Relaxed structures: 4H SiC(0001)B on Pnnm InS(101)

8 cells of SiC(0001)B on 1 of InS(101), with [11-20] along [10-1]; the film is strained by +0.5% and −2.7% in the plane and +0.3% along its normal. The learned potential PET-MAD placed the film on the substrate, for up to three pairs of terminations. DFT then relaxed up to 6 Å on each side of the interface, with the rest of the substrate held and the rest of the film rigid, and the same atoms of each slab alone.

The interface (80 C, 32 In, 32 S and 80 Si atoms), relaxed in r2SCAN+rVV10:
224
Lattice="5.9813 0 0 0 10.6999 0 0 0 60.48" pbc="T T F"
S 0.596 3.794 6.512
S 3.587 1.556 6.554
S 0.738 7.026 6.624
S 3.728 9.033 6.627
In 3.274 6.56 6.762
In 0.283 9.495 6.755
In 1.133 1.46 6.924
In 4.133 3.897 6.92
In 0.435 6.563 9.153
In 3.429 9.486 9.16
S 0.762 1.569 9.52
S 3.756 3.79 9.52
S 3.869 7.008 9.528
S 0.878 9.044 9.526
In 4.206 1.359 9.811
In 1.222 3.999 9.822
In 3.679 6.625 12.086
In 0.689 9.425 12.086
S 4.036 1.636 12.4
S 1.046 3.714 12.4
S 1.173 6.986 12.512
S 4.163 9.064 12.512
In 1.529 1.275 12.826
In 4.52 4.075 12.826
In 1.065 6.625 15.053
In 4.056 9.425 15.053
S 1.422 1.636 15.367
S 4.413 3.714 15.367
S 4.54 6.986 15.479
S 1.549 9.064 15.479
In 4.896 1.275 15.793
In 1.906 4.075 15.793
In 4.432 6.625 18.019
In 1.442 9.425 18.019
S 4.789 1.636 18.334
S 1.798 3.714 18.334
S 1.925 6.986 18.446
S 4.916 9.064 18.446
In 2.282 1.275 18.76
In 5.273 4.075 18.76
In 1.818 6.625 20.986
In 4.809 9.425 20.986
S 2.175 1.636 21.301
S 5.165 3.714 21.301
S 5.292 6.986 21.413
S 2.301 9.064 21.413
In 5.649 1.275 21.727
In 2.658 4.075 21.727
In 5.146 6.574 23.915
In 2.894 1.115 24.012
S 5.441 1.546 24.206
In 2.208 9.137 24.241
S 2.511 3.565 24.293
S 2.678 6.727 24.328
In 5.946 4.005 24.516
S 5.71 8.879 24.657
S 2.872 9.202 26.926
S 5.907 3.664 27.021
In 2.973 6.789 27.298
In 5.337 9.451 27.264
In 0.414 1.264 27.49
In 2.344 4.158 27.525
S 3.15 1.699 27.904
S 0.193 7.028 27.891
C 3.287 1.577 29.736
C 0.304 6.935 29.723
C 3.261 6.917 29.716
C 4.827 9.606 29.738
C 0.294 1.549 29.767
C 1.835 4.255 29.796
Si 4.807 0.634 30.335
Si 3.379 8.646 30.335
Si 1.764 0.701 30.423
Si 0.373 3.287 30.368
Si 3.309 3.362 30.437
Si 1.817 6.004 30.352
Si 4.739 6.1 30.384
Si 0.302 8.726 30.408
C 3.294 8.683 32.249
C 1.807 0.648 32.289
C 4.781 0.658 32.259
C 0.303 3.33 32.266
C 3.315 3.328 32.302
C 1.79 6.013 32.265
C 4.792 6 32.262
C 0.323 8.68 32.284
Si 1.804 2.426 32.908
Si 4.803 2.41 32.917
Si 0.311 5.098 32.901
Si 3.286 5.106 32.908
Si 1.812 7.767 32.908
Si 4.793 7.779 32.894
Si 3.307 10.442 32.906
Si 0.294 10.452 32.91
C 1.804 2.409 34.8
C 4.798 2.407 34.806
C 0.308 5.084 34.797
C 3.299 5.086 34.799
C 1.807 7.76 34.802
C 4.795 7.759 34.793
C 0.308 10.435 34.8
C 3.3 10.432 34.8
Si 1.805 0.642 35.428
Si 4.795 0.642 35.428
Si 0.309 3.317 35.428
Si 3.3 3.317 35.428
Si 1.805 5.992 35.428
Si 4.795 5.992 35.428
Si 0.309 8.667 35.428
Si 3.3 8.667 35.428
C 1.804 0.65 37.312
C 4.795 0.65 37.312
C 0.309 3.325 37.312
C 3.3 3.325 37.312
C 1.804 6 37.312
C 4.795 6 37.312
C 0.309 8.675 37.312
C 3.3 8.675 37.312
Si 0.309 1.558 37.952
Si 3.299 1.558 37.952
Si 1.804 4.233 37.952
Si 4.795 4.233 37.952
Si 0.309 6.908 37.952
Si 3.299 6.908 37.952
Si 1.804 9.583 37.952
Si 4.795 9.583 37.952
C 0.309 1.567 39.842
C 3.3 1.567 39.842
C 1.804 4.242 39.842
C 4.795 4.242 39.842
C 0.309 6.917 39.842
C 3.3 6.917 39.842
C 1.804 9.592 39.842
C 4.795 9.592 39.842
Si 1.805 0.659 40.475
Si 4.795 0.659 40.475
Si 0.309 3.334 40.475
Si 3.3 3.334 40.475
Si 1.805 6.009 40.475
Si 4.795 6.009 40.475
Si 0.309 8.684 40.475
Si 3.3 8.684 40.475
C 1.805 0.651 42.358
C 4.796 0.651 42.358
C 0.31 3.326 42.358
C 3.3 3.326 42.358
C 1.805 6.001 42.358
C 4.796 6.001 42.358
C 0.31 8.676 42.358
C 3.3 8.676 42.358
Si 1.805 2.418 42.999
Si 4.796 2.418 42.999
Si 0.31 5.093 42.999
Si 3.301 5.093 42.999
Si 1.805 7.768 42.999
Si 4.796 7.768 42.999
Si 0.31 10.443 42.999
Si 3.301 10.443 42.999
C 1.805 2.409 44.889
C 4.796 2.409 44.889
C 0.31 5.083 44.889
C 3.3 5.083 44.889
C 1.805 7.758 44.889
C 4.796 7.758 44.889
C 0.31 10.434 44.889
C 3.3 10.434 44.889
Si 1.805 0.642 45.522
Si 4.795 0.642 45.522
Si 0.309 3.317 45.522
Si 3.3 3.317 45.522
Si 1.805 5.992 45.522
Si 4.795 5.992 45.522
Si 0.309 8.667 45.522
Si 3.3 8.667 45.522
C 1.804 0.65 47.406
C 4.795 0.65 47.406
C 0.309 3.325 47.406
C 3.3 3.325 47.406
C 1.804 6 47.406
C 4.795 6 47.406
C 0.309 8.675 47.406
C 3.3 8.675 47.406
Si 0.309 1.558 48.046
Si 3.299 1.558 48.046
Si 1.804 4.233 48.046
Si 4.795 4.233 48.046
Si 0.309 6.908 48.046
Si 3.299 6.908 48.046
Si 1.804 9.583 48.046
Si 4.795 9.583 48.046
C 0.308 1.547 49.935
C 1.822 4.254 49.937
C 4.778 4.253 49.936
C 3.299 6.897 49.935
C 1.787 9.603 49.936
C 4.813 9.604 49.937
C 3.3 1.57 49.983
C 0.309 6.92 49.983
Si 0.309 3.333 50.431
Si 3.3 8.683 50.431
Si 1.799 0.657 50.598
Si 4.8 0.657 50.6
Si 3.299 3.344 50.599
Si 1.809 6.007 50.6
Si 4.789 6.007 50.598
Si 0.309 8.694 50.599
C 0.309 3.31 52.211
C 3.3 8.66 52.211
C 1.792 0.637 52.562
C 4.806 0.635 52.567
C 3.299 3.341 52.559
C 1.816 5.985 52.567
C 4.783 5.987 52.562
C 0.308 8.691 52.559
Si 1.754 2.446 53.028
Si 4.845 2.446 53.03
Si 0.307 5.013 53.03
Si 1.854 7.796 53.03
Si 4.745 7.796 53.028
Si 3.298 10.362 53.03
Si 3.3 5.092 53.293
Si 0.31 10.442 53.293
C 0.308 3.318 53.929
C 3.299 8.668 53.929

The strained slab of 4H SiC(0001)B alone (80 C and 80 Si atoms), relaxed in r2SCAN+rVV10:
160
Lattice="5.9813 0 0 0 10.6999 0 0 0 38.4" pbc="T T F"
C 0.384 1.426 7.142
C 3.411 1.426 7.143
C 1.897 4.189 7.13
C 0.456 6.872 7.137
C 3.339 6.872 7.137
C 4.888 9.534 7.26
Si 0.419 8.599 7.65
Si 3.376 8.599 7.65
Si 1.897 0.625 7.656
Si 4.888 0.587 7.712
Si 0.616 3.09 7.683
Si 3.18 3.09 7.684
Si 1.897 5.93 7.672
Si 4.888 6.293 7.715
C 1.897 0.541 9.587
C 4.888 0.563 9.64
C 3.417 3.25 9.567
C 0.378 3.25 9.567
C 1.898 5.919 9.607
C 4.888 5.897 9.558
C 0.42 8.611 9.59
C 3.375 8.61 9.591
Si 1.897 2.321 10.188
Si 4.888 2.322 10.216
Si 0.411 5.017 10.201
Si 3.383 5.016 10.202
Si 1.897 7.678 10.219
Si 4.888 7.707 10.19
Si 0.398 10.363 10.23
Si 3.397 10.363 10.229
C 1.897 2.328 12.094
C 4.888 2.33 12.114
C 0.398 4.999 12.106
C 3.396 4.999 12.107
C 1.897 7.678 12.118
C 4.888 7.676 12.096
C 0.404 10.35 12.124
C 3.39 10.35 12.124
Si 1.897 0.559 12.732
Si 4.888 0.559 12.732
Si 0.402 3.234 12.732
Si 3.392 3.234 12.732
Si 1.897 5.909 12.732
Si 4.888 5.909 12.732
Si 0.402 8.584 12.732
Si 3.392 8.584 12.732
C 1.896 0.568 14.616
C 4.887 0.568 14.616
C 0.401 3.243 14.616
C 3.392 3.243 14.616
C 1.896 5.918 14.616
C 4.887 5.918 14.616
C 0.401 8.592 14.616
C 3.392 8.592 14.616
Si 0.401 1.476 15.256
Si 3.392 1.476 15.256
Si 1.896 4.151 15.256
Si 4.887 4.151 15.256
Si 0.401 6.826 15.256
Si 3.392 6.826 15.256
Si 1.896 9.501 15.256
Si 4.887 9.501 15.256
C 0.401 1.485 17.145
C 3.392 1.485 17.145
C 1.897 4.16 17.145
C 4.887 4.16 17.145
C 0.401 6.835 17.145
C 3.392 6.835 17.145
C 1.897 9.509 17.145
C 4.887 9.509 17.145
Si 1.897 0.576 17.779
Si 4.888 0.576 17.779
Si 0.402 3.251 17.779
Si 3.392 3.251 17.779
Si 1.897 5.926 17.779
Si 4.888 5.926 17.779
Si 0.402 8.601 17.779
Si 3.392 8.601 17.779
C 1.897 0.568 19.662
C 4.888 0.568 19.662
C 0.402 3.243 19.662
C 3.393 3.243 19.662
C 1.897 5.918 19.662
C 4.888 5.918 19.662
C 0.402 8.593 19.662
C 3.393 8.593 19.662
Si 1.898 2.335 20.303
Si 4.888 2.335 20.303
Si 0.402 5.01 20.303
Si 3.393 5.01 20.303
Si 1.898 7.685 20.303
Si 4.888 7.685 20.303
Si 0.402 10.36 20.303
Si 3.393 10.36 20.303
C 1.897 2.326 22.192
C 4.888 2.326 22.192
C 0.402 5.001 22.192
C 3.392 5.001 22.192
C 1.897 7.676 22.192
C 4.888 7.676 22.192
C 0.402 10.351 22.192
C 3.392 10.351 22.192
Si 1.897 0.559 22.826
Si 4.888 0.559 22.826
Si 0.402 3.234 22.826
Si 3.392 3.234 22.826
Si 1.897 5.909 22.826
Si 4.888 5.909 22.826
Si 0.402 8.584 22.826
Si 3.392 8.584 22.826
C 1.896 0.568 24.709
C 4.887 0.568 24.709
C 0.401 3.243 24.709
C 3.392 3.243 24.709
C 1.896 5.918 24.709
C 4.887 5.918 24.709
C 0.401 8.592 24.709
C 3.392 8.592 24.709
Si 0.401 1.476 25.35
Si 3.392 1.476 25.35
Si 1.896 4.151 25.35
Si 4.887 4.151 25.35
Si 0.401 6.826 25.35
Si 3.392 6.826 25.35
Si 1.896 9.501 25.35
Si 4.887 9.501 25.35
C 0.4 1.464 27.239
C 1.914 4.171 27.24
C 4.87 4.17 27.24
C 3.391 6.814 27.239
C 1.879 9.52 27.24
C 4.905 9.521 27.24
C 3.392 1.487 27.287
C 0.401 6.837 27.287
Si 0.401 3.251 27.735
Si 3.392 8.601 27.735
Si 1.891 0.574 27.902
Si 4.892 0.574 27.903
Si 3.392 3.261 27.903
Si 1.902 5.924 27.903
Si 4.882 5.924 27.902
Si 0.401 8.611 27.903
C 0.401 3.227 29.515
C 3.392 8.577 29.515
C 1.885 0.554 29.866
C 4.899 0.552 29.87
C 3.391 3.259 29.863
C 1.908 5.902 29.87
C 4.875 5.904 29.866
C 0.401 8.609 29.863
Si 1.846 2.363 30.331
Si 4.937 2.364 30.334
Si 0.4 4.93 30.333
Si 1.946 7.713 30.334
Si 4.837 7.713 30.331
Si 3.39 10.28 30.333
Si 3.392 5.009 30.596
Si 0.402 10.359 30.596
C 0.4 3.235 31.233
C 3.391 8.585 31.233

The interface (80 C, 32 In, 32 S and 80 Si atoms), relaxed in r2SCAN+rVV10:
224
Lattice="5.9813 0 0 0 10.6999 0 0 0 60.48" pbc="T T F"
S 3.587 1.556 6.918
S 0.596 3.794 6.876
S 0.738 7.026 6.988
S 3.728 9.033 6.991
In 3.274 6.56 7.125
In 0.283 9.495 7.119
In 1.133 1.46 7.288
In 4.133 3.897 7.284
In 0.435 6.563 9.517
In 3.429 9.486 9.524
S 0.762 1.569 9.884
S 3.756 3.79 9.884
S 3.869 7.008 9.892
S 0.878 9.044 9.889
In 4.206 1.359 10.175
In 1.222 3.999 10.186
In 3.679 6.625 12.45
In 0.689 9.425 12.45
S 4.036 1.636 12.764
S 1.046 3.714 12.764
S 1.173 6.986 12.876
S 4.163 9.064 12.876
In 1.529 1.275 13.19
In 4.52 4.075 13.19
In 1.065 6.625 15.416
In 4.056 9.425 15.416
S 1.422 1.636 15.731
S 4.413 3.714 15.731
S 4.54 6.986 15.843
S 1.549 9.064 15.843
In 4.896 1.275 16.157
In 1.906 4.075 16.157
In 4.432 6.625 18.383
In 1.442 9.425 18.383
S 4.789 1.636 18.698
S 1.798 3.714 18.698
S 1.925 6.986 18.81
S 4.916 9.064 18.81
In 2.282 1.275 19.124
In 5.273 4.075 19.124
In 1.818 6.625 21.35
In 4.809 9.425 21.35
S 2.175 1.636 21.665
S 5.165 3.714 21.665
S 5.292 6.986 21.776
S 2.301 9.064 21.776
In 5.649 1.275 22.091
In 2.658 4.075 22.091
In 5.008 6.745 24.301
In 2.187 9.305 24.332
In 5.918 4.131 24.53
S 2.468 3.644 24.642
S 5.463 1.669 24.663
S 5.654 9.099 24.776
S 2.602 6.93 24.852
In 2.944 1.152 25.154
In 2.973 4.516 27.224
In 5.772 9.742 27.32
S 5.951 4.073 27.433
S 3.101 9.422 27.637
S 2.817 1.737 27.715
In 0.119 1.652 28.478
In 3.07 7.096 28.507
S 0.106 7.14 28.863
Si 0.071 5.009 29.32
Si 3.069 0.192 29.411
C 1.48 4.752 30.587
C 4.679 4.756 30.602
C 1.683 10.181 30.607
C 4.483 10.179 30.609
C 3.091 1.965 30.668
C 0.102 2.055 30.726
C 3.084 7.406 30.714
C 0.094 7.458 30.67
Si 3.082 3.798 31.036
Si 0.093 9.305 31.094
Si 1.609 6.518 31.321
Si 4.559 6.521 31.325
Si 3.084 9.159 31.334
Si 1.59 1.195 31.372
Si 4.59 1.193 31.365
Si 0.094 3.76 31.412
C 3.084 3.844 33.069
C 0.095 9.203 33.082
C 1.587 1.159 33.236
C 4.588 1.16 33.233
C 0.094 3.82 33.249
C 1.582 6.505 33.193
C 4.588 6.507 33.195
C 3.086 9.177 33.209
Si 3.087 2.084 33.801
Si 1.606 4.734 33.805
Si 4.564 4.735 33.804
Si 0.095 7.437 33.796
Si 3.085 7.413 33.824
Si 1.583 10.089 33.808
Si 4.589 10.09 33.807
Si 0.096 2.051 33.854
C 0.094 2.078 35.699
C 3.085 2.078 35.699
C 1.589 4.753 35.699
C 4.58 4.753 35.699
C 0.094 7.428 35.699
C 3.085 7.428 35.699
C 1.589 10.103 35.699
C 4.58 10.103 35.699
Si 0.094 0.311 36.339
Si 3.085 0.311 36.339
Si 1.589 2.986 36.339
Si 4.58 2.986 36.339
Si 0.094 5.661 36.339
Si 3.085 5.661 36.339
Si 1.589 8.336 36.339
Si 4.58 8.336 36.339
C 0.094 0.32 38.229
C 3.085 0.32 38.229
C 1.59 2.995 38.229
C 4.58 2.995 38.229
C 0.094 5.67 38.229
C 3.085 5.67 38.229
C 1.59 8.345 38.229
C 4.58 8.345 38.229
Si 0.095 2.087 38.862
Si 3.085 2.087 38.862
Si 1.59 4.762 38.862
Si 4.581 4.762 38.862
Si 0.095 7.437 38.862
Si 3.085 7.437 38.862
Si 1.59 10.112 38.862
Si 4.581 10.112 38.862
C 0.095 2.078 40.745
C 3.086 2.078 40.745
C 1.59 4.753 40.745
C 4.581 4.753 40.745
C 0.095 7.428 40.745
C 3.086 7.428 40.745
C 1.59 10.103 40.745
C 4.581 10.103 40.745
Si 1.591 1.171 41.386
Si 4.581 1.171 41.386
Si 0.095 3.845 41.386
Si 3.086 3.845 41.386
Si 1.591 6.521 41.386
Si 4.581 6.521 41.386
Si 0.095 9.195 41.386
Si 3.086 9.195 41.386
C 1.59 1.161 43.276
C 4.581 1.161 43.276
C 0.095 3.836 43.276
C 3.086 3.836 43.276
C 1.59 6.511 43.276
C 4.581 6.511 43.276
C 0.095 9.186 43.276
C 3.086 9.186 43.276
Si 0.095 2.07 43.91
Si 3.085 2.07 43.91
Si 1.59 4.744 43.91
Si 4.581 4.744 43.91
Si 0.095 7.419 43.91
Si 3.085 7.419 43.91
Si 1.59 10.094 43.91
Si 4.581 10.094 43.91
C 0.094 2.078 45.793
C 3.085 2.078 45.793
C 1.589 4.753 45.793
C 4.58 4.753 45.793
C 0.094 7.428 45.793
C 3.085 7.428 45.793
C 1.589 10.103 45.793
C 4.58 10.103 45.793
Si 0.094 0.311 46.433
Si 3.085 0.311 46.433
Si 1.589 2.986 46.433
Si 4.58 2.986 46.433
Si 0.094 5.661 46.433
Si 3.085 5.661 46.433
Si 1.589 8.336 46.433
Si 4.58 8.336 46.433
C 0.094 0.32 48.323
C 3.085 0.32 48.323
C 1.59 2.995 48.323
C 4.58 2.995 48.323
C 0.094 5.67 48.323
C 3.085 5.67 48.323
C 1.59 8.345 48.323
C 4.58 8.345 48.323
Si 0.095 2.087 48.956
Si 3.085 2.087 48.956
Si 1.59 4.762 48.956
Si 4.581 4.762 48.956
Si 0.095 7.437 48.956
Si 3.085 7.437 48.956
Si 1.59 10.112 48.956
Si 4.581 10.112 48.956
C 4.582 4.751 50.834
C 1.591 10.101 50.834
C 0.1 2.076 50.853
C 3.079 2.077 50.854
C 1.59 4.742 50.856
C 0.089 7.427 50.854
C 3.091 7.426 50.853
C 4.581 10.092 50.856
Si 4.58 1.165 51.399
Si 1.59 6.515 51.399
Si 1.59 1.137 51.51
Si 0.069 3.855 51.505
Si 3.114 3.857 51.507
Si 4.581 6.487 51.51
Si 0.123 9.207 51.507
Si 3.06 9.204 51.505
C 1.59 1.161 53.375
C 4.581 1.162 53.401
C 0.093 3.829 53.372
C 3.094 3.83 53.375
C 1.59 6.512 53.401
C 4.58 6.511 53.375
C 0.103 9.18 53.375
C 3.083 9.179 53.372
Si 0.142 2.093 53.642
Si 3.036 2.093 53.641
Si 0.045 7.443 53.641
Si 3.133 7.443 53.642
Si 1.591 4.698 53.654
Si 4.582 10.048 53.654

The strained slab of 4H SiC(0001)B alone (80 C and 80 Si atoms), relaxed in r2SCAN+rVV10:
160
Lattice="5.9813 0 0 0 10.6999 0 0 0 38.4" pbc="T T F"
Si 3.096 0.309 7.273
Si 0.105 5.659 7.273
C 3.096 1.984 8.165
C 0.105 2.112 8.231
C 1.526 4.824 8.172
C 4.666 4.824 8.172
C 0.105 7.334 8.165
C 3.096 7.462 8.231
C 1.675 10.174 8.172
C 4.517 10.175 8.172
Si 3.096 3.861 8.556
Si 0.105 9.211 8.556
Si 1.504 1.25 8.88
Si 4.688 1.251 8.88
Si 0.105 3.766 8.87
Si 1.698 6.6 8.88
Si 4.495 6.6 8.88
Si 3.096 9.116 8.87
C 3.097 3.85 10.583
C 0.106 9.199 10.583
C 1.604 1.173 10.749
C 4.588 1.173 10.749
C 0.105 3.859 10.746
C 1.598 6.523 10.749
C 4.595 6.523 10.749
C 3.096 9.209 10.746
Si 3.096 2.097 11.318
Si 1.613 4.752 11.317
Si 4.58 4.753 11.318
Si 0.106 7.446 11.318
Si 1.589 10.102 11.317
Si 4.604 10.102 11.317
Si 0.106 2.086 11.352
Si 3.096 7.436 11.352
C 0.106 2.095 13.216
C 3.097 2.095 13.216
C 1.601 4.771 13.216
C 4.592 4.771 13.216
C 0.106 7.446 13.216
C 3.097 7.446 13.216
C 1.601 10.12 13.216
C 4.592 10.12 13.216
Si 0.106 0.329 13.856
Si 3.097 0.329 13.856
Si 1.601 3.003 13.856
Si 4.592 3.003 13.856
Si 0.106 5.678 13.856
Si 3.097 5.678 13.856
Si 1.601 8.354 13.856
Si 4.592 8.354 13.856
C 0.106 0.338 15.746
C 3.097 0.338 15.746
C 1.601 3.013 15.746
C 4.592 3.013 15.746
C 0.106 5.688 15.746
C 3.097 5.688 15.746
C 1.601 8.363 15.746
C 4.592 8.363 15.746
Si 0.106 2.104 16.38
Si 3.097 2.104 16.38
Si 1.602 4.779 16.38
Si 4.593 4.779 16.38
Si 0.106 7.454 16.38
Si 3.097 7.454 16.38
Si 1.602 10.129 16.38
Si 4.593 10.129 16.38
C 0.107 2.096 18.263
C 3.098 2.096 18.263
C 1.602 4.771 18.263
C 4.593 4.771 18.263
C 0.107 7.446 18.263
C 3.098 7.446 18.263
C 1.602 10.121 18.263
C 4.593 10.121 18.263
Si 1.602 1.188 18.903
Si 4.593 1.188 18.903
Si 0.107 3.863 18.903
Si 3.098 3.863 18.903
Si 1.602 6.538 18.903
Si 4.593 6.538 18.903
Si 0.107 9.213 18.903
Si 3.098 9.213 18.903
C 1.602 1.179 20.793
C 4.593 1.179 20.793
C 0.107 3.854 20.793
C 3.097 3.854 20.793
C 1.602 6.529 20.793
C 4.593 6.529 20.793
C 0.107 9.204 20.793
C 3.097 9.204 20.793
Si 0.106 2.087 21.427
Si 3.097 2.087 21.427
Si 1.602 4.762 21.427
Si 4.593 4.762 21.427
Si 0.106 7.437 21.427
Si 3.097 7.437 21.427
Si 1.602 10.112 21.427
Si 4.593 10.112 21.427
C 0.106 2.095 23.31
C 3.097 2.095 23.31
C 1.601 4.771 23.31
C 4.592 4.771 23.31
C 0.106 7.446 23.31
C 3.097 7.446 23.31
C 1.601 10.12 23.31
C 4.592 10.12 23.31
Si 0.106 0.329 23.95
Si 3.097 0.329 23.95
Si 1.601 3.003 23.95
Si 4.592 3.003 23.95
Si 0.106 5.678 23.95
Si 3.097 5.678 23.95
Si 1.601 8.354 23.95
Si 4.592 8.354 23.95
C 0.106 0.338 25.84
C 3.097 0.338 25.84
C 1.601 3.013 25.84
C 4.592 3.013 25.84
C 0.106 5.688 25.84
C 3.097 5.688 25.84
C 1.601 8.363 25.84
C 4.592 8.363 25.84
Si 0.106 2.104 26.474
Si 3.097 2.104 26.474
Si 1.602 4.779 26.474
Si 4.593 4.779 26.474
Si 0.106 7.454 26.474
Si 3.097 7.454 26.474
Si 1.602 10.129 26.474
Si 4.593 10.129 26.474
C 0.112 2.094 28.371
C 3.091 2.094 28.371
C 1.602 4.759 28.374
C 4.594 4.769 28.351
C 0.101 7.444 28.371
C 3.103 7.444 28.371
C 1.603 10.119 28.351
C 4.593 10.109 28.374
Si 4.592 1.183 28.917
Si 1.602 6.533 28.917
Si 1.602 1.155 29.028
Si 0.081 3.872 29.023
Si 3.126 3.874 29.024
Si 4.593 6.505 29.028
Si 0.135 9.224 29.024
Si 3.072 9.222 29.023
C 1.601 1.179 30.892
C 4.592 1.179 30.919
C 0.104 3.846 30.889
C 3.105 3.848 30.892
C 1.602 6.529 30.919
C 4.592 6.529 30.892
C 0.115 9.198 30.892
C 3.095 9.196 30.889
Si 0.154 2.11 31.159
Si 3.048 2.111 31.158
Si 1.603 4.715 31.172
Si 0.057 7.461 31.158
Si 3.144 7.46 31.159
Si 4.593 10.065 31.172

The interface (80 C, 32 In, 32 S and 80 Si atoms), relaxed in r2SCAN+rVV10:
224
Lattice="5.9813 0 0 0 10.6999 0 0 0 60.48" pbc="T T F"
S 0.596 3.794 6.931
S 3.587 1.556 6.974
S 0.738 7.026 7.043
S 3.728 9.033 7.046
In 3.274 6.56 7.181
In 0.283 9.495 7.174
In 1.133 1.46 7.343
In 4.133 3.897 7.34
In 0.435 6.563 9.572
In 3.429 9.486 9.579
S 0.762 1.569 9.939
S 3.756 3.79 9.94
S 3.869 7.008 9.947
S 0.878 9.044 9.945
In 4.206 1.359 10.23
In 1.222 3.999 10.241
In 3.679 6.625 12.505
In 0.689 9.425 12.505
S 4.036 1.636 12.819
S 1.046 3.714 12.819
S 1.173 6.986 12.931
S 4.163 9.064 12.931
In 1.529 1.275 13.245
In 4.52 4.075 13.245
In 1.065 6.625 15.472
In 4.056 9.425 15.472
S 1.422 1.636 15.786
S 4.413 3.714 15.786
S 4.54 6.986 15.898
S 1.549 9.064 15.898
In 4.896 1.275 16.212
In 1.906 4.075 16.212
In 4.432 6.625 18.439
In 1.442 9.425 18.439
S 4.789 1.636 18.753
S 1.798 3.714 18.753
S 1.925 6.986 18.865
S 4.916 9.064 18.865
In 2.282 1.275 19.179
In 5.273 4.075 19.179
In 1.818 6.625 21.406
In 4.809 9.425 21.406
S 2.175 1.636 21.72
S 5.165 3.714 21.72
S 5.292 6.986 21.832
S 2.301 9.064 21.832
In 5.649 1.275 22.146
In 2.658 4.075 22.146
In 4.965 6.788 24.41
In 1.972 9.248 24.413
In 2.924 1.171 24.597
In 5.918 4.168 24.648
S 5.46 1.675 24.658
S 2.469 3.662 24.66
S 2.523 6.91 24.932
S 5.518 9.12 24.958
S 3.122 1.6 27.444
S 0.068 3.724 27.497
S 4.912 6.643 27.546
S 1.978 9.386 27.531
In 2.516 7.029 28.41
In 5.575 8.952 28.421
Si 3.554 10.511 28.635
Si 0.473 5.524 28.667
In 0.893 1.641 28.786
In 3.799 3.602 28.918
C 3.491 0.031 30.497
C 0.472 5.374 30.531
C 2.081 7.999 30.543
C 0.522 0.104 30.595
C 1.974 2.695 30.602
C 3.509 5.316 30.576
C 5.083 8.116 30.579
C 4.967 2.702 30.667
Si 3.581 7.155 31.142
Si 2.005 9.786 31.107
Si 3.471 1.784 31.217
Si 1.986 4.462 31.18
Si 0.561 7.178 31.171
Si 5.017 9.848 31.192
Si 0.479 1.829 31.322
Si 4.998 4.462 31.266
C 2.01 9.803 33.044
C 3.489 1.767 33.103
C 2.002 4.466 33.081
C 5.009 4.469 33.129
C 0.535 7.129 33.078
C 3.543 7.124 33.066
C 5 9.833 33.087
C 0.504 1.794 33.162
Si 2.004 0.86 33.734
Si 4.986 0.878 33.749
Si 3.499 3.551 33.724
Si 2.032 6.235 33.715
Si 5.022 6.238 33.734
Si 0.52 8.901 33.708
Si 3.51 8.898 33.704
Si 0.52 3.566 33.754
C 2.014 0.866 35.62
C 5.005 0.866 35.62
C 0.519 3.541 35.62
C 3.51 3.541 35.62
C 2.014 6.216 35.62
C 5.005 6.216 35.62
C 0.519 8.891 35.62
C 3.51 8.891 35.62
Si 0.519 1.775 36.254
Si 3.51 1.775 36.254
Si 2.014 4.449 36.254
Si 5.005 4.449 36.254
Si 0.519 7.125 36.254
Si 3.51 7.125 36.254
Si 2.014 9.8 36.254
Si 5.005 9.8 36.254
C 0.518 1.783 38.138
C 3.509 1.783 38.138
C 2.014 4.458 38.138
C 5.004 4.458 38.138
C 0.518 7.133 38.138
C 3.509 7.133 38.138
C 2.014 9.808 38.138
C 5.004 9.808 38.138
Si 0.518 0.016 38.778
Si 3.509 0.016 38.778
Si 2.014 2.691 38.778
Si 5.004 2.691 38.778
Si 0.518 5.366 38.778
Si 3.509 5.366 38.778
Si 2.014 8.041 38.778
Si 5.004 8.041 38.778
C 0.519 0.025 40.668
C 3.509 0.025 40.668
C 2.014 2.7 40.668
C 5.005 2.7 40.668
C 0.519 5.375 40.668
C 3.509 5.375 40.668
C 2.014 8.05 40.668
C 5.005 8.05 40.668
Si 0.519 1.792 41.301
Si 3.51 1.792 41.301
Si 2.014 4.467 41.301
Si 5.005 4.467 41.301
Si 0.519 7.142 41.301
Si 3.51 7.142 41.301
Si 2.014 9.817 41.301
Si 5.005 9.817 41.301
C 0.519 1.784 43.184
C 3.51 1.784 43.184
C 2.015 4.458 43.184
C 5.005 4.458 43.184
C 0.519 7.133 43.184
C 3.51 7.133 43.184
C 2.015 9.809 43.184
C 5.005 9.809 43.184
Si 2.015 0.876 43.825
Si 5.006 0.876 43.825
Si 0.52 3.551 43.825
Si 3.51 3.551 43.825
Si 2.015 6.226 43.825
Si 5.006 6.226 43.825
Si 0.52 8.901 43.825
Si 3.51 8.901 43.825
C 2.014 0.866 45.714
C 5.005 0.866 45.714
C 0.519 3.541 45.714
C 3.51 3.541 45.714
C 2.014 6.216 45.714
C 5.005 6.216 45.714
C 0.519 8.891 45.714
C 3.51 8.891 45.714
Si 0.519 1.775 46.348
Si 3.51 1.775 46.348
Si 2.014 4.449 46.348
Si 5.005 4.449 46.348
Si 0.519 7.125 46.348
Si 3.51 7.125 46.348
Si 2.014 9.8 46.348
Si 5.005 9.8 46.348
C 0.518 1.783 48.232
C 3.509 1.783 48.232
C 2.014 4.458 48.232
C 5.004 4.458 48.232
C 0.518 7.133 48.232
C 3.509 7.133 48.232
C 2.014 9.808 48.232
C 5.004 9.808 48.232
Si 0.518 0.016 48.872
Si 3.509 0.016 48.872
Si 2.014 2.691 48.872
Si 5.004 2.691 48.872
Si 0.518 5.366 48.872
Si 3.509 5.366 48.872
Si 2.014 8.041 48.872
Si 5.004 8.041 48.872
C 0.518 0.022 50.771
C 3.509 0.027 50.759
C 2.017 2.703 50.772
C 4.999 2.703 50.772
C 0.518 5.377 50.759
C 3.508 5.372 50.771
C 2.008 8.053 50.772
C 5.008 8.053 50.772
Si 0.518 1.792 51.325
Si 3.509 7.142 51.325
Si 3.508 1.802 51.421
Si 2.02 4.463 51.414
Si 4.998 4.463 51.412
Si 0.518 7.152 51.421
Si 2.007 9.813 51.412
Si 5.011 9.813 51.414
C 0.518 1.771 53.329
C 3.509 1.764 53.298
C 2.016 4.457 53.3
C 5.008 4.459 53.297
C 0.518 7.113 53.298
C 3.508 7.121 53.329
C 2.017 9.809 53.297
C 5.007 9.807 53.3
Si 2.054 0.845 53.589
Si 4.963 0.844 53.59
Si 0.52 3.577 53.599
Si 1.973 6.194 53.59
Si 5.045 6.195 53.589
Si 3.511 8.927 53.599
